Relaxed structures: amorphous Si33La28Al22Sr17 oxide

A learned potential made each cell by melting and quenching, and DFT then relaxed it at 0 K.

A cell of the glass, with its volume free (Al9La11O63Si13Sr7), relaxed in r2SCAN+rVV10:
103
Lattice="11.4324 0 0 0 11.4324 0 0 0 11.4324" pbc="T T T"
O 3.682 7.989 0.278
Sr 6.236 8.631 0.314
O 0.817 8.896 0.345
O 0.803 2.85 0.467
O 8.963 7.598 0.543
O 7.841 2.287 0.67
O 0.06 0.275 0.816
Si 11.02 1.824 0.797
O 7.061 5.772 0.807
Si 8.656 6.015 0.806
La 3.064 3.485 1.068
La 9.857 9.661 1.239
Si 5.005 0.414 1.387
O 5.442 3.378 1.371
La 0.38 6.528 1.544
O 7.662 10.148 1.522
O 3.864 5.727 1.659
O 4.739 10.283 1.729
O 3.664 1.182 1.846
Si 6.787 2.575 1.808
Si 3.583 7.31 1.768
La 1.961 10.705 1.904
O 10.552 2.255 2.319
O 9.341 5.604 2.291
O 6.269 0.977 2.407
O 2.202 7.87 2.373
O 4.799 7.848 2.767
La 5.956 5.398 2.994
Al 7.243 10.862 3.032
O 7.289 3.365 3.114
O 10.377 7.821 3.143
O 11.417 10.275 3.066
O 1.529 1.216 3.228
Al 4.648 9.533 3.361
Si 0.199 1.986 3.544
O 3.042 3.617 3.6
Si 9.27 6.707 3.586
O 1.254 5.743 3.674
O 7.73 7.157 3.72
O 3.145 10.176 3.964
O 8.674 10.763 4.006
O 6.072 10.134 4.12
O 0.469 3.397 4.302
Al 10.352 10.915 4.259
Sr 9.216 3.549 4.383
Si 1.847 4.399 4.366
Sr 1.199 8.53 4.443
O 10.627 1.211 4.581
La 3.689 1.358 4.568
O 9.773 5.863 4.868
O 5.777 5.027 5.264
Sr 7.518 8.761 5.633
O 11.012 10.211 5.717
O 5.336 2.424 5.769
O 2.149 4.667 5.944
O 2.243 1.692 6.268
Si 6.013 3.788 6.308
O 7.674 3.677 6.596
La 11.411 5.883 6.588
O 1.777 7.602 6.592
O 10.259 3.377 6.68
Sr 4.13 6.339 6.722
La 0.11 1.375 6.847
O 5.75 8.03 6.986
O 10.058 8.163 7.154
Si 10.648 9.642 7.192
Si 8.976 3.861 7.598
O 5.267 4.23 7.685
O 3.27 9.894 7.823
O 9.73 10.892 7.825
Al 1.984 8.746 7.868
La 2.98 3.158 8.017
O 9.419 5.368 8.026
O 0.587 9.809 8.037
O 7.7 9.421 8.445
O 1.093 5.117 8.534
Al 6.159 8.502 8.582
O 0.909 2.09 8.806
O 4.276 0.697 8.89
O 8.984 2.99 8.956
Si 8.666 10.548 9.115
Si 3.931 10.557 9.146
O 3.719 5.634 9.159
Sr 9.082 7.355 9.409
O 1.982 7.804 9.392
Al 2.124 6.036 9.637
O 5.176 9.594 9.576
O 7.998 0.43 9.66
O 6.628 7.179 9.66
O 6.547 2.723 9.839
Sr 0.371 11.31 9.94
La 11.107 3.895 9.96
Al 5.131 1.735 10.056
La 5.727 4.937 10.061
O 9.666 9.833 10.187
Al 8.174 2.051 10.338
O 3.903 3.011 10.305
O 2.755 10.377 10.364
Al 2.304 8.715 10.865
O 10.016 1.911 10.969
O 9.601 5.294 11.141
O 1.483 5.565 11.21
O 5.43 0.597 11.323

A cell of the glass, with its volume free (Al9La11O62Si13Sr6), relaxed in r2SCAN+rVV10:
101
Lattice="11.4361 0 0 0 11.4361 0 0 0 11.4361" pbc="T T T"
O 7.491 9.302 0.041
O 7.12 1.415 0.124
O 6.439 4.933 0.44
O 9.781 1.489 0.732
Si 8.361 2.253 0.739
Si 1.72 4.659 0.792
O 0.181 4.149 0.879
O 0.91 0.235 0.975
O 10.078 7.088 0.977
Al 10.596 11.404 1.045
O 1.669 6.203 1.32
La 7.73 7.285 1.251
La 6.086 10.733 1.402
Sr 5.053 3.251 1.469
O 1.661 9.197 1.549
O 3.374 11.334 1.633
O 2.699 3.829 1.819
Si 1.873 10.748 1.906
O 7.912 2.673 2.229
La 3.451 7.583 2.167
O 5.724 7.102 2.737
O 7.379 9.35 2.735
O 10.415 10.783 2.703
La 10.711 5.799 2.752
O 5.913 1.166 2.927
O 4.765 9.719 3.198
O 8.723 6.745 3.299
Si 7.022 2.209 3.535
O 1.527 10.962 3.528
Al 2.437 3.897 3.561
Al 6.047 8.603 3.641
O 3.231 5.434 3.935
Si 11.338 11.346 3.931
O 11.308 1.501 4.013
O 6.242 3.539 4.017
O 0.783 4.154 4.043
La 3.915 0.424 4.114
O 9.402 3.921 4.244
O 3.338 2.61 4.26
Al 10.953 3.095 4.492
O 0.036 7.449 4.494
Sr 9.116 8.922 4.538
Sr 7.114 5.747 4.614
O 7.939 1.585 4.718
O 3.42 7.884 4.787
Si 3.262 6.364 5.246
O 6.67 8.155 5.192
O 11.077 10.606 5.326
Al 8.67 2.928 5.53
Sr 1.857 9.413 5.819
Si 0.251 6.778 5.923
Sr 4.794 3.348 6.107
O 1.821 6.249 6.114
O 5.041 0.943 6.212
O 10.366 2.796 6.249
O 10.686 5.609 6.313
O 4.378 5.865 6.317
O 2.487 0.287 6.385
O 7.502 3.619 6.678
O 4.216 9.914 6.82
Si 3.964 0.063 7.073
O 0.218 7.982 7.087
La 5.49 8.043 7.132
O 8.98 8.269 7.092
Sr 0.304 0.882 7.313
Al 10.722 4.213 7.32
O 7.492 6.065 7.646
Si 10.336 8.605 7.886
Si 7.841 4.523 8
O 0.672 3.941 8.271
O 10.664 10.139 8.289
O 9.38 4.288 8.424
La 2.558 5.454 8.435
O 3.819 3.545 8.45
O 4.089 0.544 8.597
Al 8.318 7.25 8.772
O 3.926 7.448 8.776
O 6.995 8.463 9.034
O 10.214 1.238 9.189
O 6.957 3.964 9.296
O 10.014 7.75 9.26
O 7.999 10.903 9.343
La 6.124 1.412 9.398
Al 9.76 11.048 9.559
O 2.226 9.42 9.652
O 1.751 1.694 9.793
Al 3.108 2.827 9.88
Si 3.054 8.052 10.015
Si 7.016 9.771 10.016
O 1.818 6.95 10.095
O 8.106 6.142 10.246
La 11.168 2.951 10.316
O 5.631 10.612 10.294
La 2.981 11.312 10.589
O 2.338 4.247 10.739
Si 7.499 4.719 10.716
O 4.392 2.056 10.833
O 10.306 10.374 11.102
La 0.121 8.165 11.228
O 8.645 3.622 11.268
O 3.898 8.235 11.39

A cell of the glass, with its volume free (Al9La11O63Si13Sr7), relaxed in r2SCAN+rVV10:
103
Lattice="11.5559 0 0 0 11.5559 0 0 0 11.5559" pbc="T T T"
O 4.244 1.441 0.608
La 6.416 2.824 0.744
O 5.69 7.382 0.844
O 10.534 8.115 0.875
O 0.332 0.437 1.111
O 7.907 11.365 1.064
Si 0.83 4.394 1.303
O 9.021 5.633 1.392
O 2.157 3.453 1.523
La 6.377 9.588 1.456
O 11.049 3.481 1.665
O 8.341 2.836 2.024
Al 9.505 4.133 2.106
La 9.526 0.9 2.222
O 0.84 5.745 2.225
O 2.453 10.908 2.242
Sr 6.838 6.106 2.489
Si 0.955 11.461 2.535
O 5.337 3.421 2.655
O 4.014 8.713 2.651
La 3.488 2.026 2.767
La 10.45 7.064 2.814
O 8.13 8.302 2.786
O 11.405 10.383 3.034
O 4.998 11.143 2.995
Si 3.667 10.185 3.096
Sr 3.025 6.586 3.34
O 1.109 1.179 3.522
O 9.483 4.707 3.772
Al 8.274 9.141 4.314
O 5.429 6.249 4.398
O 8.032 10.934 4.375
O 0.808 8.043 4.511
O 9.717 1.353 4.559
Al 11.43 9.544 4.597
O 3.3 10.337 4.688
Sr 6.213 3.734 4.892
O 9.859 8.902 4.976
O 4.312 1.883 5.114
O 6.826 8.708 5.146
Si 8.512 0.643 5.34
Si 9.887 4.766 5.344
O 1.999 5.643 5.369
O 10.609 6.23 5.448
La 5.647 10.848 5.441
O 7.144 1.445 5.638
O 0.573 10.746 5.63
La 0.28 1.643 5.733
Al 5.866 7.33 5.685
Al 0.754 6.754 5.758
O 10.74 3.596 5.988
O 8.387 4.875 6.038
Al 2.207 10.352 6.032
Si 3.731 2.701 6.372
O 2.132 2.994 6.35
O 4.243 4.275 6.384
O 4.784 8.477 6.533
O 9.086 0.242 6.836
Al 2.533 4.92 6.87
O 2.197 8.854 6.906
O 6.482 6.32 7.021
O 2.715 0.027 7.154
Si 7.723 5.348 7.474
O 0.616 6.751 7.531
Si 3.528 8.144 7.518
O 3.378 6.527 7.625
La 10.082 7.805 7.554
O 8.165 9.389 7.689
O 4.399 2.196 7.783
O 5.547 11.234 7.757
Si 9.159 10.634 8.035
Al 4.061 0.513 8.133
O 7.027 4.035 8.119
Sr 7.156 1.637 8.214
O 10.665 10.109 8.16
O 8.76 6.09 8.432
O 2.482 4.419 8.626
La 4.9 4.942 8.691
O 3.762 8.807 8.968
Sr 1.62 10.286 9.142
La 6.184 9.27 9.198
O 8.462 11.379 9.32
O 3.53 0.488 9.8
La 1.606 6.401 9.785
O 6.079 6.919 9.816
O 10.584 7.732 9.871
O 0.666 0.81 10.071
O 5.953 1.536 10.298
Sr 2.155 2.724 10.527
O 3.854 5.938 10.769
Si 4.771 0.562 10.888
Sr 8.556 6.803 10.876
O 1.204 8.65 10.869
O 7.83 9.279 10.957
O 10.615 10.281 11.005
Al 8.671 10.882 11.043
Si 11.168 8.657 11.079
O 5.292 10.614 11.133
Si 11.203 0.315 11.163
O 0.837 4.74 11.246
Si 5.363 6.371 11.194
O 9.741 0.958 11.32
O 6.204 4.98 11.525

A cell of the glass, with its volume free (Al8La12O63Si13Sr7), relaxed in r2SCAN+rVV10:
103
Lattice="11.5837 0 0 0 11.5837 0 0 0 11.5837" pbc="T T T"
La 5.885 0.994 0.333
La 7.58 4.307 0.289
O 9.615 6.129 0.273
Sr 6.993 8.275 0.327
Si 9.417 11.274 0.527
Sr 10.895 2.993 0.682
O 2.764 6.563 0.697
Si 4.011 9.905 0.72
La 3.97 4.668 1.012
O 6.081 5.938 1.017
Al 11.197 6.293 1.076
O 3.684 11.47 1.096
O 5.816 3.188 1.241
O 10.204 0.744 1.438
O 8.777 10.093 1.474
O 1.468 2.15 1.58
O 0.342 4.881 1.743
O 9.019 3.665 2.037
O 4.336 9.189 2.133
O 11.321 7.447 2.371
Sr 2.049 8.362 2.521
O 6.148 0.766 2.616
Al 6.354 6.217 2.746
O 7.295 7.655 2.759
Si 2.003 2.299 3.079
O 3.385 3.157 3.16
La 9.333 8.438 3.183
O 4.736 5.634 3.291
Sr 8.455 0.467 3.378
O 7.256 4.898 3.489
Si 8.664 4.082 3.556
Sr 5.789 2.935 3.689
O 2.378 0.82 3.757
La 4.828 10.973 3.763
La 0.531 5.507 3.953
O 1.026 3.012 4.219
O 2.566 6.832 4.236
O 8.448 2.719 4.434
O 9.763 4.965 4.369
O 1.409 9.737 4.506
Si 3.957 6.13 4.649
O 6.714 10.594 4.699
O 9.464 10.226 4.757
Al 1.336 11.456 4.803
O 11.303 0.573 4.878
O 10.845 7.676 4.974
O 5.078 7.117 5.315
O 4.872 1.267 5.678
O 3.564 4.945 5.705
Al 0.426 8.789 5.657
Si 10.339 11.162 5.767
La 2.957 2.75 5.872
La 10.473 2.85 5.95
O 0.056 4.958 6.249
O 7.666 7.462 6.209
O 2.079 0.343 6.336
O 9.28 0.559 6.493
La 9.815 6.355 6.549
Si 6.08 7.355 6.584
La 7.608 10.093 6.627
O 11.286 10.137 6.59
O 1.036 7.771 6.941
O 5.688 8.794 7.216
Si 5.194 1.074 7.277
O 8.982 4.122 7.524
Sr 1.99 5.646 7.643
O 5.766 6.114 7.625
O 6.64 0.528 7.68
O 1.682 3.204 7.771
Si 2.459 11.454 7.819
O 4.732 2.516 7.907
O 4.094 11.574 7.953
O 10.929 1.984 8.152
O 2.169 9.973 8.31
Al 1.121 8.6 8.456
O 8.968 10.477 8.717
Si 0.795 2.286 8.774
O 1.684 0.839 8.873
La 8.568 1.328 8.999
Si 9.008 4.667 9.046
O 10.051 5.961 9.048
Si 5.993 5.925 9.239
O 11.116 8.751 9.166
Sr 4.404 9.072 9.17
O 2.234 7.531 9.358
O 7.543 5.352 9.475
Al 5.04 2.983 9.59
Si 9.865 9.65 9.749
O 4.99 4.746 9.81
O 5.791 7.305 9.989
O 6.637 2.43 10.066
O 9.293 3.54 10.163
O 0.799 2.689 10.329
Al 10.209 7.072 10.435
O 9.04 8.41 10.434
O 3.945 2.232 10.77
O 10.434 10.655 10.928
Al 2.017 7.551 11.091
O 0.272 7.154 11.215
O 8.217 0.445 11.261
La 2.109 0.958 11.335
O 5.265 9.996 11.277
O 2.658 9.232 11.582

A cell of the glass, with its volume free (Al8La10O60Si13Sr7), relaxed in r2SCAN+rVV10:
98
Lattice="11.2729 0 0 0 11.2729 0 0 0 11.2729" pbc="T T T"
La 4.45 0.424 0.225
O 5.484 8.258 0.152
O 6.11 2.348 0.415
Al 11.169 5.488 0.443
Al 0.543 10.424 0.507
O 8.59 9.698 0.804
O 10.491 0.288 0.969
O 8.666 3.31 1.05
O 10.128 6.889 0.976
O 1.982 11.244 1.076
La 0.921 2.229 1.215
O 7.934 0.87 1.367
Sr 3.143 5.914 1.43
Si 7.312 2.359 1.477
O 5.932 5.341 1.461
O 0.417 9.055 1.583
Si 9.063 10.998 1.575
O 2.902 3.426 1.831
O 11.061 4.353 1.808
Al 5.503 8.522 1.889
Si 10.902 7.751 2.13
O 5.45 10.288 2.129
O 6.941 7.582 2.299
Al 9.491 4.133 2.54
O 4.049 7.882 2.592
Si 6.806 5.953 2.684
O 0.832 6.914 2.813
O 6.939 2.905 2.929
O 8.362 5.407 2.865
La 2.296 9.409 3.165
O 9.221 10.858 3.198
O 9.874 8.272 3.293
Si 2.774 3.539 3.443
O 3.592 0.061 3.639
O 1.465 2.503 3.74
Si 5.14 10.809 3.687
O 2.52 5.08 3.915
O 9.855 3.227 4
Si 10.048 9.711 4.051
O 6.057 0.777 4.161
Al 5.833 2.532 4.244
O 4.102 2.978 4.231
O 6.158 5.796 4.164
O 0.331 10.128 4.182
Al 1.395 6.402 4.392
O 5.326 9.551 4.651
Al 0.025 2.734 4.872
O 2.384 7.735 4.914
La 4.669 7.402 5.067
Sr 8.317 0.756 5.417
Sr 8.226 4.782 5.466
O 0.072 6.092 5.504
O 9.383 9.765 5.509
La 2.735 1.201 5.651
O 6.756 2.892 5.697
O 10.87 1.414 5.948
O 1.08 3.719 5.918
Sr 0.465 10.31 6.58
O 2.867 10.51 6.557
Si 0.343 4.989 6.682
O 4.469 1.802 6.908
Sr 8.756 8.132 7.074
O 6.07 8.358 7.097
O 10.195 4.379 7.186
O 4.722 6.1 7.212
O 7.468 6.156 7.21
Al 6.132 2.283 7.268
O 7.034 0.807 7.557
La 3.495 4.085 7.665
Si 6.102 6.833 7.689
O 1.435 5.432 7.797
O 1.872 2.074 7.882
La 4.776 10.459 7.93
O 11.02 8.568 8.014
La 10.742 2.304 8.302
O 5.789 3.614 8.36
O 10.229 11.114 8.538
Si 10.419 9.592 9.137
Sr 1.673 7.4 9.246
O 3.884 8.576 9.251
Si 2.396 1.755 9.398
O 6.163 7.01 9.353
O 8.914 9 9.447
O 3.142 0.341 9.543
Sr 7.942 0.247 9.769
O 8.764 2.578 9.751
O 3.4 2.973 9.859
O 5.728 10.856 10.039
Si 4.779 7.584 10.118
O 0.978 1.841 10.233
O 0.279 9.605 10.287
O 4 6.196 10.413
La 5.614 4.367 10.516
O 10.462 4.39 10.53
O 7.922 5.119 10.567
Si 8.938 3.884 10.661
O 1.342 6.184 11.225
La 7.993 7.626 11.204

A cell of the glass, with its volume free (Al9La11O62Si13Sr6), relaxed in r2SCAN+rVV10:
101
Lattice="11.45 0 0 0 11.45 0 0 0 11.45" pbc="T T T"
O 9.286 2.886 0.046
La 2.309 5.84 0.131
O 8.903 9.476 0.156
O 7.554 4.845 0.298
La 8.061 0.599 0.406
O 1.256 3.383 0.437
La 7.987 7.187 0.406
O 1.659 0.615 0.526
Si 0.422 8.173 0.521
O 5.434 0.624 0.637
O 2.041 8.243 0.646
O 4.562 5.08 0.708
Si 8.414 3.747 1.17
O 10.129 0.327 1.328
O 5.95 7.139 1.644
Sr 4.845 2.925 1.714
Al 0.372 0.566 1.764
O 7.446 2.642 1.938
Si 4.887 5.983 2.041
O 11.238 8.097 2.012
Si 1.203 3.451 2.079
Al 5.538 11.326 2.237
O 7.21 10.765 2.313
O 9.272 4.484 2.351
O 0.766 4.98 2.432
O 4.515 9.93 2.383
O 3.439 6.605 2.479
O 0.312 2.186 2.593
O 8.496 7.709 2.619
O 2.709 3.401 2.69
La 9.672 9.837 2.701
O 0.559 10.726 2.947
O 5.318 4.934 3.202
Sr 2.374 8.874 3.174
O 5.06 1.189 3.379
La 10.47 6.276 3.467
La 6.357 8.604 3.474
Sr 9.939 2.706 4.158
La 2.664 5.195 4.235
O 2.485 0.926 4.288
Sr 6.575 3.315 4.378
O 1.274 7.018 4.457
O 9.669 0.197 4.552
Si 3.977 1.257 4.618
O 8.061 9.565 4.887
O 5.004 7.534 5.035
La 0.657 0.006 5.196
O 0.145 4.46 5.18
O 4.237 2.753 5.294
O 10.48 8.005 5.261
O 7.192 0.568 5.442
O 1.382 9.352 5.535
Si 8.496 11.011 5.462
O 4.543 0.175 5.701
O 8.426 4.03 5.688
Si 0.623 7.927 5.683
O 11.419 2.034 6.159
O 4.421 5.233 6.195
O 6.931 6.13 6.231
Si 5.334 6.594 6.281
Si 5.933 0.327 6.499
Si 0.396 3.55 6.491
Al 3.917 3.655 6.77
O 2.064 3.668 6.872
Si 8.006 5.009 6.904
Sr 8.589 8.229 6.982
O 9.004 10.763 7.007
O 0.833 7.27 7.132
O 5.973 1.7 7.35
O 6.124 10.418 7.332
O 9.128 5.928 7.589
O 5.17 7.375 7.694
O 11.188 3.934 7.945
O 7.156 4.161 8.05
Al 7.104 2.444 8.44
O 8.689 1.725 8.474
O 3.993 3.627 8.497
Al 8.659 11.419 8.585
Al 2.219 3.673 8.731
La 11.182 6.334 8.769
Al 5.72 10.488 9.038
O 9.736 8.541 9.225
Si 5.17 7.507 9.328
O 4.445 0.11 9.546
O 1.529 2.205 9.452
O 1.611 5.055 9.556
O 7.293 11.018 9.613
La 10.633 2.396 9.68
O 5.065 9.049 9.775
O 9.959 11.196 9.773
O 6.6 6.892 9.855
O 4.016 6.586 9.958
O 6.411 2.355 10.066
La 5.637 4.696 10.1
Si 9.989 9.642 10.384
Al 5.015 1.389 10.52
O 3.793 2.517 11.046
Al 2.123 2.05 11.106
O 0.012 9.493 11.094
O 0.005 6.825 11.159
Sr 3.395 10.147 11.416
